Relaxed structures: Cmcm CaPtO3(110) on I-42d CuGaS2(110)

2 cells of CaPtO3(110) on 2 of CuGaS2(110), with [001] along [1-10]; the film is strained by +2.0% and +1.2% in the plane and −0.5% along its normal. The learned potential PET-MAD placed the film on the substrate, for up to three pairs of terminations. DFT then relaxed up to 6 Å on each side of the interface, with the rest of the substrate held and the rest of the film rigid, and the same atoms of each slab alone.

The interface (32 Ca, 24 Cu, 24 Ga, 96 O, 32 Pt and 48 S atoms), relaxed in r2SCAN+rVV10:
256
Lattice="4.3727 6.0972 0 -8.5019 6.0972 0 0 0 60.48" pbc="T T F"
S -3.189 2.337 7.661
S -5.254 8.434 7.661
S -7.486 5.406 7.985
S -1.048 5.406 7.985
Cu -1.369 3.237 8.514
Ga -5.573 6.471 8.506
Ga 0.864 6.471 8.506
Cu -3.434 9.334 8.514
Cu -6.149 8.968 9.682
Cu 0.289 8.968 9.682
S 0.088 2.283 9.893
S -4.242 5.25 9.86
S 2.195 5.25 9.86
Ga -2.126 6.092 9.858
Ga 4.312 6.092 9.858
S -1.976 8.38 9.893
S -3.174 2.287 11.727
Ga -1.013 3.061 11.737
S -7.455 5.346 11.744
S -1.018 5.346 11.744
Cu -5.294 6.093 11.722
Cu 1.143 6.093 11.722
S -5.239 8.384 11.727
Ga -3.078 9.158 11.737
Cu 0 0 13.613
S 0.029 2.285 13.615
Ga -4.251 3.049 13.613
Ga 2.186 3.049 13.613
S -4.22 5.337 13.611
S 2.218 5.337 13.611
Cu -2.065 6.097 13.613
S -2.035 8.382 13.615
S -3.187 2.288 15.49
Cu -1.032 3.049 15.489
S -1.003 5.334 15.487
Ga -5.283 6.097 15.489
Ga 1.154 6.097 15.489
S -5.252 8.385 15.49
Cu -3.097 9.146 15.489
S -3.067 11.431 15.487
Ga 0 0 17.364
S 0.031 2.288 17.363
Cu -4.251 3.049 17.364
Cu 2.186 3.049 17.364
S -4.221 5.334 17.366
S 2.216 5.334 17.366
Ga -2.065 6.097 17.364
S -2.033 8.385 17.363
Ga -1.032 3.049 19.24
S -7.438 5.337 19.242
S -1.001 5.337 19.242
Cu -5.283 6.097 19.24
Cu 1.154 6.097 19.24
S -5.254 8.382 19.238
S 1.183 8.382 19.238
Ga -3.097 9.146 19.24
Cu 0 0 21.116
S 0.029 2.285 21.118
Ga -4.251 3.049 21.116
Ga 2.186 3.049 21.116
S -4.22 5.337 21.114
S 2.218 5.337 21.114
Cu -2.065 6.097 21.116
S -2.035 8.382 21.118
S -3.187 2.288 22.993
Cu -1.032 3.049 22.992
S -1.003 5.334 22.99
Ga -5.283 6.097 22.992
Ga 1.154 6.097 22.992
S -5.252 8.385 22.993
Cu -3.097 9.146 22.992
S -3.067 11.431 22.99
Ga -0.003 0.042 24.836
S 0.034 2.326 24.889
Cu 2.189 3.072 24.881
S -4.206 5.306 24.853
S 2.224 5.354 24.875
Ga -2.06 6.092 24.856
S -2.048 8.367 24.875
Cu 0.092 9.123 24.864
Cu -5.338 6.175 26.607
S -3.011 11.352 26.635
S -0.947 5.392 26.704
Cu 1.173 6.227 26.708
S -3.185 2.379 26.768
Ga -1.054 3.131 26.77
S -5.296 8.399 26.77
Ga -3.157 9.061 26.766
Cu 3.902 6.122 27.861
S -0.011 2.071 28.503
Ga -3.894 3.529 28.624
S 2.075 5.261 28.595
S -4.246 5.719 28.617
Cu -1.858 6.196 28.551
S -1.797 8.69 28.593
Ga -6.13 8.95 28.9
O -2.317 3.977 29.733
O -4.675 9.639 29.938
O -0.477 6.606 29.957
O -6.385 7.357 29.971
Ca -6.819 4.922 30.133
Ca 1.805 7.579 30.223
O 1.088 3.687 30.52
O 0.091 9.065 30.739
Pt 0.439 1.842 30.903
Pt 2.666 4.88 30.908
Pt -3.744 4.98 30.872
Pt -1.613 7.962 30.873
O -3.243 6.883 30.978
O -4.158 12.078 31.107
Ca -0.692 4.861 31.397
Ca -4.914 8.087 31.661
O -1.191 2.509 31.978
O -5.348 5.659 31.978
O 1.457 6.16 31.99
O -2.754 9.327 31.993
O -3.004 4.683 32.782
O -1.171 7.318 32.751
O -7.288 7.775 32.77
O -5.44 10.298 32.816
Ca 0.997 8.397 33.081
Ca -3.221 11.409 33.139
O 0.147 4.365 33.535
O -4.092 7.454 33.695
Pt -0.354 2.406 33.852
Pt -4.566 5.477 33.853
Pt 1.849 5.462 33.856
Pt -2.379 8.544 33.851
O 3.557 6.539 34.094
O -0.667 9.611 34.061
Ca -1.522 5.597 34.53
Ca -5.803 8.655 34.599
O -1.922 3.131 34.937
O -6.161 6.189 34.933
O 0.669 6.747 34.931
O -3.565 9.808 34.95
O 0.463 2.279 35.718
O 2.243 4.754 35.717
O -3.788 5.327 35.718
O -2.008 7.802 35.717
Ca 0.229 8.947 36.075
Ca -4.021 11.996 36.075
O -0.637 4.956 36.574
O -4.888 8.005 36.574
Pt -1.114 2.987 36.814
Pt -5.365 6.035 36.814
Pt 1.074 6.035 36.814
Pt -3.177 9.084 36.814
O 2.786 7.114 37.054
O -1.465 10.162 37.054
Ca 1.917 3.123 37.553
Ca -2.333 6.172 37.553
O -2.691 3.696 37.908
O -6.942 6.744 37.908
O -0.094 7.317 37.91
O -4.345 10.366 37.91
O -0.322 2.842 38.698
O 1.458 5.317 38.696
O -4.573 5.891 38.698
O -2.793 8.365 38.696
Ca 3.695 6.462 39.055
Ca -0.556 9.511 39.055
O -1.423 5.519 39.554
O -5.674 8.568 39.554
Pt -1.899 3.55 39.793
Pt -6.15 6.599 39.793
Pt 0.289 6.599 39.793
Pt -3.962 9.647 39.793
O 2 7.677 40.033
O -2.251 10.726 40.033
Ca 1.132 3.686 40.532
Ca -3.119 6.735 40.532
O 0.774 1.21 40.887
O -3.476 4.259 40.887
O 3.371 4.831 40.889
O -0.879 7.88 40.889
O -1.108 3.405 41.677
O 0.673 5.88 41.675
O -5.359 6.454 41.677
O -3.578 8.929 41.675
Ca 2.91 7.025 42.034
Ca -1.341 10.074 42.034
O 2.043 3.034 42.533
O -2.208 6.083 42.533
Pt -2.684 4.113 42.772
Pt -6.935 7.162 42.772
Pt -0.497 7.162 42.773
Pt -4.748 10.21 42.773
O 1.215 8.24 43.012
O -3.036 11.289 43.012
Ca 0.347 4.249 43.512
Ca -3.904 7.298 43.512
O -0.011 1.773 43.867
O -4.262 4.822 43.867
O 2.586 5.395 43.868
O -1.665 8.443 43.868
O -1.893 3.968 44.656
O -0.113 6.443 44.654
O -6.144 7.017 44.656
O -4.364 9.492 44.654
Ca 2.124 7.588 45.013
Ca -2.127 10.637 45.013
O 1.258 3.597 45.512
O -2.993 6.646 45.512
Pt 0.781 1.628 45.751
Pt -3.47 4.676 45.751
Pt 2.969 4.676 45.752
Pt -1.282 7.725 45.752
O 0.429 8.804 45.991
O -3.821 11.852 45.991
Ca -0.439 4.813 46.491
Ca -4.69 7.861 46.491
O -0.796 2.337 46.846
O -5.047 5.385 46.846
O 1.801 5.958 46.847
O -2.45 9.007 46.847
O -2.678 4.532 47.635
O -0.898 7.006 47.633
O -6.929 7.58 47.635
O -5.149 10.055 47.633
Ca 1.265 8.203 48.059
Ca -2.986 11.252 48.059
O 0.472 4.157 48.47
O -3.779 7.205 48.47
Pt -0.014 2.197 48.734
Pt -4.264 5.245 48.734
Pt 2.174 5.243 48.734
Pt -2.077 8.292 48.734
O 3.858 6.345 49.094
O -0.393 9.393 49.094
Ca -1.309 5.429 49.392
Ca -5.559 8.477 49.392
O -1.569 2.962 49.733
O -5.82 6.011 49.733
O 0.952 6.473 49.731
O -3.299 9.521 49.731
O 0.648 2.116 50.66
O 2.463 4.641 50.659
O -3.603 5.164 50.66
O -1.788 7.69 50.659
O -0.506 4.859 51.4
O -4.757 7.908 51.4
Ca 0.174 8.989 51.449
Ca -4.077 12.038 51.449
Pt -1.111 2.936 51.665
Pt -5.362 5.985 51.665
Pt 1.122 6.049 51.661
Pt -3.129 9.097 51.661
O 2.686 7.187 52.097
O -1.565 10.235 52.097
Ca 2.129 2.969 52.394
Ca -2.122 6.018 52.394
O -2.393 3.711 52.819
O -6.644 6.759 52.819
O -0.02 7.015 52.815
O -4.271 10.064 52.815

The strained slab of Cmcm CaPtO3(110) alone (32 Ca, 96 O and 32 Pt atoms), relaxed in r2SCAN+rVV10:
160
Lattice="4.3727 6.0972 0 -8.5019 6.0972 0 0 0 38.4" pbc="T T F"
O -2.199 3.976 7.73
O -0.202 6.761 7.73
O -6.45 7.025 7.73
O -4.453 9.81 7.729
Ca 1.918 7.749 8.122
Ca -2.333 10.797 8.122
O 1.332 3.552 8.404
O -2.919 6.601 8.404
Pt 0.753 1.694 8.848
Pt -3.498 4.743 8.848
Pt 2.906 4.697 8.848
Pt -1.345 7.745 8.848
Ca -0.392 4.789 9.076
Ca -4.643 7.837 9.076
O 0.295 8.912 9.114
O -3.956 11.961 9.114
O -0.998 2.512 9.836
O -5.249 5.561 9.836
O 1.57 6.093 9.837
O -2.681 9.141 9.837
O -3.015 4.71 10.764
O -1.16 7.296 10.764
O -7.266 7.758 10.764
O -5.411 10.344 10.764
Ca 1.11 8.328 11.101
Ca -3.141 11.376 11.101
O 0.189 4.37 11.397
O -4.062 7.419 11.397
Pt -0.313 2.419 11.757
Pt -4.564 5.468 11.757
Pt 1.877 5.47 11.757
Pt -2.374 8.519 11.757
O 3.585 6.551 12.015
O -0.666 9.6 12.015
Ca -1.47 5.561 12.434
Ca -5.721 8.609 12.434
O -1.899 3.154 12.848
O -6.15 6.202 12.848
O 0.676 6.741 12.849
O -3.575 9.79 12.849
O 0.466 2.29 13.635
O 2.246 4.765 13.633
O -3.785 5.338 13.635
O -2.005 7.813 13.633
Ca 0.232 8.958 13.992
Ca -4.018 12.007 13.992
O -0.634 4.967 14.491
O -4.885 8.016 14.491
Pt -1.111 2.998 14.73
Pt -5.362 6.046 14.73
Pt 1.077 6.046 14.73
Pt -3.174 9.095 14.73
O 2.789 7.125 14.97
O -1.462 10.174 14.97
Ca 1.92 3.134 15.469
Ca -2.331 6.183 15.469
O -2.688 3.707 15.825
O -6.939 6.755 15.825
O -0.091 7.328 15.826
O -4.342 10.377 15.826
O -0.319 2.853 16.614
O 1.461 5.328 16.612
O -4.57 5.902 16.614
O -2.79 8.376 16.612
Ca 3.698 6.473 16.971
Ca -0.553 9.522 16.971
O -1.42 5.53 17.47
O -5.671 8.579 17.47
Pt -1.896 3.561 17.709
Pt -6.147 6.61 17.709
Pt 0.292 6.61 17.71
Pt -3.959 9.658 17.71
O 2.003 7.688 17.949
O -2.248 10.737 17.949
Ca 1.135 3.697 18.449
Ca -3.116 6.746 18.449
O 0.777 1.221 18.804
O -3.474 4.27 18.804
O 3.374 4.843 18.805
O -0.876 7.891 18.805
O -1.105 3.416 19.593
O 0.676 5.891 19.591
O -5.356 6.465 19.593
O -3.575 8.94 19.591
Ca 2.913 7.036 19.95
Ca -1.338 10.085 19.95
O 2.046 3.045 20.449
O -2.205 6.094 20.449
Pt -2.682 4.124 20.689
Pt -6.932 7.173 20.689
Pt -0.494 7.173 20.689
Pt -4.745 10.222 20.689
O 1.218 8.251 20.928
O -3.033 11.3 20.928
Ca 0.35 4.26 21.428
Ca -3.901 7.309 21.428
O -0.008 1.784 21.783
O -4.259 4.833 21.783
O 2.589 5.406 21.785
O -1.662 8.454 21.785
O -1.89 3.979 22.572
O -0.11 6.454 22.571
O -6.141 7.028 22.572
O -4.361 9.503 22.571
Ca 2.127 7.599 22.929
Ca -2.124 10.648 22.929
O 1.261 3.608 23.428
O -2.99 6.657 23.428
Pt 0.784 1.639 23.668
Pt -3.467 4.688 23.668
Pt 2.972 4.688 23.668
Pt -1.279 7.736 23.668
O 0.432 8.815 23.907
O -3.818 11.863 23.907
Ca -0.436 4.824 24.407
Ca -4.687 7.872 24.407
O -0.793 2.348 24.762
O -5.044 5.396 24.762
O 1.804 5.969 24.764
O -2.447 9.018 24.764
O -0.895 7.018 25.55
O -5.146 10.066 25.55
O -2.675 4.543 25.551
O -6.926 7.591 25.551
Ca 1.268 8.214 25.975
Ca -2.983 11.263 25.975
O 0.475 4.168 26.387
O -3.776 7.216 26.387
Pt -0.011 2.208 26.65
Pt -4.261 5.256 26.65
Pt 2.177 5.254 26.65
Pt -2.074 8.303 26.65
O 3.861 6.356 27.01
O -0.39 9.404 27.01
Ca -1.306 5.44 27.308
Ca -5.556 8.488 27.308
O -1.566 2.973 27.649
O -5.817 6.022 27.649
O 0.955 6.484 27.647
O -3.296 9.533 27.647
O 0.651 2.127 28.576
O 2.466 4.652 28.576
O -3.6 5.175 28.576
O -1.785 7.701 28.576
O -0.503 4.87 29.316
O -4.754 7.919 29.316
Ca 0.177 9 29.366
Ca -4.074 12.049 29.366
Pt -1.108 2.947 29.581
Pt -5.359 5.996 29.581
Pt 1.125 6.06 29.577
Pt -3.126 9.108 29.577
O 2.689 7.198 30.013
O -1.562 10.246 30.013
Ca 2.132 2.98 30.311
Ca -2.119 6.029 30.311
O -2.39 3.722 30.735
O -6.641 6.77 30.735
O -0.017 7.026 30.732
O -4.268 10.075 30.732

The interface (32 Ca, 24 Cu, 24 Ga, 96 O, 32 Pt and 48 S atoms), relaxed in r2SCAN+rVV10:
256
Lattice="4.3727 6.0972 0 -8.5019 6.0972 0 0 0 60.48" pbc="T T F"
S -3.189 2.337 7.048
S -5.254 8.434 7.048
S -7.486 5.406 7.373
S -1.048 5.406 7.373
Cu -1.369 3.237 7.902
Ga -5.573 6.471 7.893
Ga 0.864 6.471 7.893
Cu -3.434 9.334 7.902
Cu -6.149 8.968 9.07
Cu 0.289 8.968 9.07
S -4.242 5.25 9.248
S 2.195 5.25 9.248
Ga -2.126 6.092 9.245
Ga 4.312 6.092 9.245
S 0.088 2.283 9.28
S -1.976 8.38 9.28
S -3.174 2.287 11.114
Ga -1.013 3.061 11.124
S -7.455 5.346 11.132
S -1.018 5.346 11.132
Cu -5.294 6.093 11.11
Cu 1.143 6.093 11.11
S -5.239 8.384 11.114
Ga -3.078 9.158 11.124
Cu 0 0 13
S 0.029 2.285 13.002
Ga -4.251 3.049 13
Ga 2.186 3.049 13
S -4.22 5.337 12.999
S 2.218 5.337 12.999
Cu -2.065 6.097 13
S -2.035 8.382 13.002
S -3.187 2.288 14.878
Cu -1.032 3.049 14.876
S -1.003 5.334 14.874
Ga -5.283 6.097 14.876
Ga 1.154 6.097 14.876
S -5.252 8.385 14.878
Cu -3.097 9.146 14.876
S -3.067 11.431 14.874
Ga 0 0 16.752
S 0.031 2.288 16.75
Cu -4.251 3.049 16.752
Cu 2.186 3.049 16.752
S -4.221 5.334 16.754
S 2.216 5.334 16.754
Ga -2.065 6.097 16.752
S -2.033 8.385 16.75
Ga -1.032 3.049 18.628
S -7.438 5.337 18.629
S -1.001 5.337 18.629
Cu -5.283 6.097 18.628
Cu 1.154 6.097 18.628
S -5.254 8.382 18.626
S 1.183 8.382 18.626
Ga -3.097 9.146 18.628
Cu 0 0 20.504
S 0.029 2.285 20.505
Ga -4.251 3.049 20.504
Ga 2.186 3.049 20.504
S -4.22 5.337 20.502
S 2.218 5.337 20.502
Cu -2.065 6.097 20.504
S -2.035 8.382 20.505
S -3.187 2.288 22.381
Cu -1.032 3.049 22.379
S -1.003 5.334 22.378
Ga -5.283 6.097 22.379
Ga 1.154 6.097 22.379
S -5.252 8.385 22.381
Cu -3.097 9.146 22.379
S -3.067 11.431 22.378
S 0.11 2.28 24.179
Cu -4.326 3.11 24.184
S 2.247 5.242 24.212
S -4.235 5.369 24.244
Ga -2.054 6.116 24.291
S -2.075 8.396 24.263
Ga -4.122 12.187 24.292
Cu -6.198 9.039 24.402
S 1.254 8.278 25.845
Ga -1.029 3.016 26.03
Cu 1.241 6.014 26.083
Cu -5.372 6.173 26.112
S -0.963 5.34 26.195
Ga -3.036 9.093 26.249
S -3.086 11.404 26.197
S -5.228 8.431 26.392
S -4.109 5.122 27.635
S 0.073 2.165 27.747
Ga 0.327 8.979 27.799
S -1.845 8.338 28.004
Ga 1.939 3.382 28.13
S 2.205 5.591 28.062
Cu -2.105 6.023 28.128
Cu -4.125 11.644 28.349
O -3.008 2.228 29.135
O -6.944 5.171 29.199
O -2.662 6.285 29.898
O 1.738 3.273 29.98
Ca -4.888 5.3 30.242
Ca -0.867 2.21 30.371
O 0.022 6.27 30.635
O -4.081 9.2 30.573
Pt -1.545 5.111 30.948
Pt 0.492 8.161 30.889
Pt -3.507 11.136 30.887
Pt -5.678 8.133 31.016
O -7.449 7.013 31.104
O -3.277 3.967 31.151
Ca 1.771 5.068 31.481
Ca -2.433 7.994 31.511
O -0.294 3.759 31.997
O -4.505 6.742 32.038
O -1.926 10.32 32.05
O 2.572 7.174 32.137
O -0.053 8.116 32.82
O -4.303 11.109 32.825
O -6.144 8.591 32.908
O -1.903 5.595 32.952
Ca 0.185 1.381 33.191
Ca -4.081 4.473 33.205
O 1.036 5.436 33.615
O -3.216 8.471 33.626
Pt -0.667 4.347 33.907
Pt -4.908 7.378 33.927
Pt 1.555 7.391 33.88
Pt -2.727 10.424 33.904
O -2.361 3.254 34.144
O -6.607 6.279 34.158
Ca 2.73 4.258 34.59
Ca -1.485 7.294 34.611
O 0.526 3.062 34.988
O -3.724 6.115 35.003
O 3.112 6.669 35.009
O -1.128 9.721 35.011
O -1.05 5.048 35.774
O 0.731 7.523 35.776
O -5.301 8.096 35.774
O -3.52 10.571 35.776
Ca -3.287 3.902 36.133
Ca -7.538 6.951 36.133
O 1.831 4.845 36.632
O -2.42 7.894 36.632
Pt 0.12 3.766 36.871
Pt -4.131 6.814 36.871
Pt 2.308 6.814 36.871
Pt -1.944 9.863 36.871
O -1.592 2.687 37.111
O -5.843 5.736 37.111
Ca -0.724 6.678 37.611
Ca -4.975 9.727 37.611
O 1.288 2.484 37.967
O -2.963 5.533 37.967
O 3.885 6.106 37.966
O -0.366 9.154 37.966
O -0.264 4.484 38.753
O 1.516 6.959 38.755
O -4.515 7.533 38.753
O -2.735 10.008 38.755
Ca -2.501 3.339 39.112
Ca -6.752 6.388 39.112
O 2.616 4.282 39.611
O -1.635 7.33 39.611
Pt 0.905 3.203 39.851
Pt -3.346 6.251 39.851
Pt 3.093 6.251 39.85
Pt -1.158 9.3 39.85
O -0.806 2.124 40.09
O -5.058 5.173 40.09
Ca 0.062 6.115 40.59
Ca -4.189 9.164 40.59
O -2.178 4.97 40.946
O -6.429 8.018 40.946
O 0.419 8.591 40.945
O -3.832 11.64 40.945
O 0.521 3.921 41.733
O 2.301 6.396 41.734
O -3.73 6.97 41.733
O -1.95 9.445 41.734
Ca -1.716 2.776 42.091
Ca -5.967 5.825 42.091
O -0.849 6.767 42.59
O -5.1 9.816 42.59
Pt 1.69 2.639 42.83
Pt -2.561 5.688 42.83
Pt 3.878 5.688 42.83
Pt -0.373 8.737 42.83
O -0.021 1.561 43.069
O -4.272 4.609 43.069
Ca 0.847 5.552 43.569
Ca -3.404 8.6 43.569
O -1.392 4.407 43.926
O -5.643 7.455 43.926
O 1.205 8.028 43.924
O -3.046 11.076 43.924
O 1.306 3.358 44.712
O 3.087 5.833 44.713
O -2.945 6.407 44.712
O -1.164 8.882 44.713
Ca -0.931 2.213 45.07
Ca -5.182 5.261 45.07
O -0.064 6.204 45.569
O -4.315 9.252 45.569
Pt -1.775 5.125 45.809
Pt -6.026 8.173 45.809
Pt 0.413 8.173 45.809
Pt -3.838 11.222 45.809
O -3.487 4.046 46.049
O -7.738 7.095 46.049
Ca 1.632 4.989 46.548
Ca -2.619 8.037 46.548
O -0.607 3.843 46.905
O -4.858 6.892 46.905
O 1.99 7.465 46.903
O -2.261 10.513 46.903
O -2.159 5.843 47.691
O -0.379 8.318 47.692
O -6.41 8.892 47.691
O -4.63 11.367 47.692
Ca -0.146 1.596 48.088
Ca -4.397 4.645 48.088
O 0.73 5.642 48.556
O -3.521 8.69 48.556
Pt -0.994 4.57 48.777
Pt -5.245 7.619 48.777
Pt 1.225 7.6 48.77
Pt -3.026 10.648 48.77
O -2.675 3.469 49.041
O -6.926 6.517 49.041
Ca 2.444 4.429 49.557
Ca -1.807 7.477 49.557
O 0.207 3.329 49.813
O -4.044 6.377 49.813
O 2.797 6.855 49.887
O -1.454 9.904 49.887
O 0.425 7.747 50.617
O -3.825 10.796 50.617
O -1.399 5.174 50.691
O -5.65 8.223 50.691
Ca -3.462 3.954 51.183
Ca -7.713 7.003 51.183
O 1.505 4.873 51.63
O -2.746 7.921 51.63
Pt -0.213 3.675 51.725
Pt -4.464 6.723 51.725
Pt 1.78 6.862 51.779
Pt -2.471 9.911 51.779
O -1.883 2.653 52.135
O -6.134 5.702 52.135
Ca -1.342 6.448 52.701
Ca -5.593 9.496 52.701
O 0.821 2.508 52.835
O -3.43 5.557 52.835
O 0.784 6.768 53.379
O -3.467 9.816 53.379

The strained slab of Cmcm CaPtO3(110) alone (32 Ca, 96 O and 32 Pt atoms), relaxed in r2SCAN+rVV10:
160
Lattice="4.3727 6.0972 0 -8.5019 6.0972 0 0 0 38.4" pbc="T T F"
O -2.392 2.027 7.212
O -6.643 5.075 7.212
Ca -0.266 2.405 7.845
O 1.826 3.311 7.771
Ca -4.517 5.453 7.845
O -2.425 6.36 7.771
O 0.268 6.167 8.453
O -3.983 9.216 8.454
Pt -1.406 5.159 8.841
Pt 0.942 8.068 8.776
Pt -5.657 8.207 8.841
Pt -3.309 11.117 8.775
O -3.137 3.975 8.927
O -7.388 7.024 8.927
Ca 1.89 4.919 9.392
Ca -2.361 7.968 9.392
O -0.244 3.664 9.863
O -4.495 6.713 9.863
O 2.304 7.224 9.962
O -1.947 10.273 9.962
O -1.856 5.526 10.746
O -0.087 8.088 10.671
O -6.107 8.574 10.746
O -4.338 11.137 10.671
Ca 0.157 1.39 10.978
Ca -4.094 4.438 10.978
O 1.02 5.394 11.498
O -3.231 8.442 11.499
Pt -0.664 4.29 11.77
Pt -4.915 7.339 11.77
Pt 1.487 7.361 11.777
Pt -2.764 10.409 11.777
O -2.395 3.225 11.988
O -6.646 6.274 11.988
Ca 2.73 4.214 12.468
Ca -1.521 7.262 12.468
O 0.516 3.02 12.852
O -3.735 6.068 12.852
O 3.087 6.645 12.86
O -1.164 9.694 12.86
O -1.068 5.015 13.633
O 0.713 7.49 13.635
O -5.319 8.063 13.633
O -3.538 10.538 13.635
Ca -3.305 3.87 13.992
Ca -7.556 6.918 13.992
O 1.813 4.812 14.491
O -2.438 7.861 14.491
Pt 0.102 3.733 14.731
Pt -4.149 6.782 14.731
Pt 2.29 6.781 14.73
Pt -1.961 9.83 14.73
O -1.61 2.654 14.97
O -5.861 5.703 14.97
Ca -0.742 6.645 15.47
Ca -4.993 9.694 15.47
O 1.27 2.451 15.826
O -2.981 5.5 15.826
O 3.867 6.073 15.825
O -0.384 9.121 15.825
O -0.282 4.452 16.613
O 1.498 6.926 16.614
O -4.533 7.5 16.613
O -2.753 9.975 16.614
Ca -2.519 3.306 16.971
Ca -6.77 6.355 16.971
O 2.598 4.249 17.47
O -1.652 7.298 17.47
Pt 0.887 3.17 17.71
Pt -3.364 6.218 17.71
Pt 3.075 6.218 17.71
Pt -1.176 9.267 17.71
O -0.824 2.091 17.949
O -5.075 5.14 17.949
Ca 0.044 6.082 18.449
Ca -4.207 9.131 18.449
O -2.196 4.937 18.806
O -6.447 7.986 18.806
O 0.401 8.558 18.804
O -3.85 11.607 18.804
O 0.503 3.888 19.592
O 2.283 6.363 19.593
O -3.748 6.937 19.592
O -1.967 9.412 19.593
Ca -1.734 2.743 19.95
Ca -5.985 5.792 19.95
O -0.867 6.734 20.449
O -5.118 9.783 20.449
Pt 1.673 2.607 20.689
Pt -2.578 5.655 20.689
Pt 3.86 5.655 20.689
Pt -0.391 8.704 20.689
O -0.039 1.528 20.929
O -4.29 4.577 20.929
Ca 0.829 5.519 21.428
Ca -3.422 8.568 21.428
O -1.41 4.374 21.785
O -5.661 7.422 21.785
O 1.187 7.995 21.783
O -3.064 11.044 21.783
O 1.289 3.325 22.571
O 3.069 5.8 22.572
O -2.962 6.374 22.571
O -1.182 8.849 22.572
Ca -0.949 2.18 22.93
Ca -5.199 5.229 22.93
O -0.082 6.171 23.429
O -4.333 9.22 23.429
Pt -1.793 5.092 23.668
Pt -6.044 8.14 23.668
Pt 0.395 8.14 23.668
Pt -3.856 11.189 23.668
O -3.505 4.013 23.908
O -7.756 7.062 23.908
Ca 1.614 4.956 24.407
Ca -2.637 8.004 24.407
O -0.625 3.81 24.764
O -4.876 6.859 24.764
O 1.972 7.432 24.762
O -2.279 10.48 24.762
O -2.177 5.811 25.55
O -0.397 8.286 25.552
O -6.428 8.859 25.55
O -4.648 11.334 25.552
Ca -0.164 1.563 25.947
Ca -4.415 4.612 25.947
O 0.712 5.609 26.416
O -3.539 8.658 26.416
Pt -1.012 4.537 26.636
Pt -5.263 7.586 26.636
Pt 1.207 7.567 26.629
Pt -3.044 10.615 26.629
O -2.693 3.436 26.901
O -6.944 6.484 26.901
Ca 2.426 4.396 27.416
Ca -1.825 7.444 27.416
O 0.189 3.296 27.673
O -4.062 6.344 27.673
O 2.779 6.822 27.746
O -1.472 9.871 27.746
O -1.417 5.141 28.55
O 0.407 7.715 28.476
O -5.668 8.19 28.55
O -3.843 10.763 28.476
Ca -3.48 3.921 29.042
Ca -7.731 6.97 29.042
O 1.487 4.84 29.489
O -2.764 7.888 29.489
Pt -0.231 3.642 29.584
Pt -4.482 6.691 29.584
Pt 1.762 6.829 29.638
Pt -2.489 9.878 29.638
O -1.901 2.62 29.994
O -6.151 5.669 29.994
Ca -1.36 6.415 30.56
Ca -5.611 9.463 30.56
O 0.803 2.475 30.694
O -3.448 5.524 30.694
O 0.766 6.735 31.238
O -3.485 9.784 31.238
